Relaxed structures from a DFT study of F2 adsorbed on bare Si(100), with buckled dimers (p(2×2))

They can include metastable forms and reference structures, such as a clean host or a free molecule. Learned potentials proposed many of the starting structures, and made any amorphous part.

A slab (F2H16Si56), relaxed in r2SCAN+rVV10 with the first 32 atoms held:
74
Lattice="10.8715 0 0 0 10.8715 0 0 0 26" pbc="T T F"
H 0.814 0.797 5.007
H 6.227 0.815 5
H 1.92 1.904 5.007
H 7.338 1.927 5
H 3.515 3.532 5.007
H 8.969 3.509 5
H 4.622 4.638 5.007
H 10.08 4.62 5
H 6.25 6.233 5.007
H 0.791 6.251 5
H 7.356 7.339 5.007
H 1.903 7.362 5
H 3.533 8.945 5
H 8.951 8.968 5.007
H 4.644 10.056 5
H 10.057 10.074 5.007
Si 0 0 5.929
Si 5.436 0 5.929
Si 2.718 2.718 5.929
Si 8.154 2.718 5.929
Si 0 5.436 5.929
Si 5.436 5.436 5.929
Si 2.718 8.154 5.929
Si 8.154 8.154 5.929
Si 4.077 1.359 7.287
Si 9.513 1.359 7.287
Si 1.359 4.077 7.287
Si 6.795 4.077 7.287
Si 4.077 6.795 7.287
Si 9.513 6.795 7.287
Si 1.359 9.513 7.287
Si 6.795 9.513 7.287
Si 8.146 0.01 8.647
Si 5.47 2.677 8.645
Si 10.828 2.762 8.638
Si 2.708 5.443 8.647
Si 8.161 5.429 8.645
Si 0.041 8.12 8.645
Si 5.39 8.2 8.641
Si 2.737 10.853 8.64
Si 1.344 1.375 9.883
Si 4.085 4.051 9.923
Si 6.77 6.82 9.904
Si 9.539 9.504 9.923
Si 6.806 1.335 10.088
Si 9.494 4.096 10.092
Si 1.384 6.784 10.087
Si 4.062 9.527 10.104
Si 2.724 2.674 11.232
Si 5.436 5.436 11.237
Si 8.154 8.153 11.237
Si 0.045 10.866 11.232
Si 5.443 -0.001 11.51
Si 8.136 2.724 11.484
Si 10.866 5.454 11.484
Si 2.719 8.147 11.51
Si 9.601 1.316 12.715
Si 1.403 3.99 12.715
Si 4.048 1.469 12.758
Si 6.649 4.075 12.764
Si 4.235 6.802 12.773
Si 9.515 6.941 12.764
Si 6.787 9.354 12.773
Si 1.249 9.542 12.758
Si 3.479 4.723 13.49
Si 7.46 6.13 13.502
Si 8.866 10.111 13.489
Si 2.266 0.452 13.917
Si 0.558 2.161 13.939
Si 5.004 3.124 14.192
Si 5.887 7.702 14.228
Si 10.466 8.586 14.192
F 2.642 0.077 15.436
F 0.153 2.566 15.442

A slab (F2H16Si56), relaxed in r2SCAN+rVV10 with the first 32 atoms held:
74
Lattice="10.8715 0 0 0 10.8715 0 0 0 26" pbc="T T F"
H 0.81 0.8 5.01
H 6.23 0.82 5
H 1.92 1.9 5.01
H 7.34 1.93 5
H 3.52 3.53 5.01
H 8.97 3.51 5
H 4.62 4.64 5.01
H 10.08 4.62 5
H 0.79 6.25 5
H 6.25 6.23 5.01
H 7.36 7.34 5.01
H 1.9 7.36 5
H 3.53 8.94 5
H 8.95 8.97 5.01
H 4.64 10.06 5
H 10.06 10.07 5.01
Si 0 0 5.93
Si 5.44 0 5.93
Si 2.72 2.72 5.93
Si 8.15 2.72 5.93
Si 0 5.44 5.93
Si 5.44 5.44 5.93
Si 2.72 8.15 5.93
Si 8.15 8.15 5.93
Si 4.08 1.36 7.29
Si 9.51 1.36 7.29
Si 1.36 4.08 7.29
Si 6.8 4.08 7.29
Si 4.08 6.8 7.29
Si 9.51 6.8 7.29
Si 1.36 9.51 7.29
Si 6.8 9.51 7.29
Si 8.135 0.02 8.64
Si 5.482 2.677 8.638
Si 10.832 2.75 8.646
Si 2.717 5.442 8.65
Si 0.048 8.107 8.641
Si 5.408 8.197 8.65
Si 2.721 10.86 8.65
Si 8.168 5.437 8.653
Si 1.345 1.381 9.934
Si 4.109 4.05 9.911
Si 6.775 6.813 9.939
Si 9.529 9.499 9.879
Si 6.808 1.347 10.095
Si 9.499 4.095 10.082
Si 1.382 6.774 10.095
Si 4.061 9.53 10.083
Si 8.18 8.187 11.242
Si 10.844 10.85 11.237
Si 2.719 2.728 11.253
Si 5.429 5.437 11.256
Si 5.402 0.025 11.489
Si 8.132 2.753 11.487
Si 0.034 5.393 11.489
Si 2.762 8.123 11.488
Si 9.638 1.413 12.736
Si 9.486 6.839 12.717
Si 6.738 9.389 12.741
Si 1.316 9.544 12.715
Si 4.101 1.538 12.79
Si 1.44 3.965 12.768
Si 6.62 4.054 12.791
Si 4.187 6.714 12.768
Si 2.034 0.758 13.48
Si 7.401 6.12 13.48
Si 8.684 10.341 13.52
Si 10.354 8.675 13.894
Si 3.271 4.882 13.959
Si 0.442 2.305 14.161
Si 5.85 7.709 14.159
Si 4.987 3.169 14.269
F 2.776 5.378 15.413
F 10.622 8.411 15.452
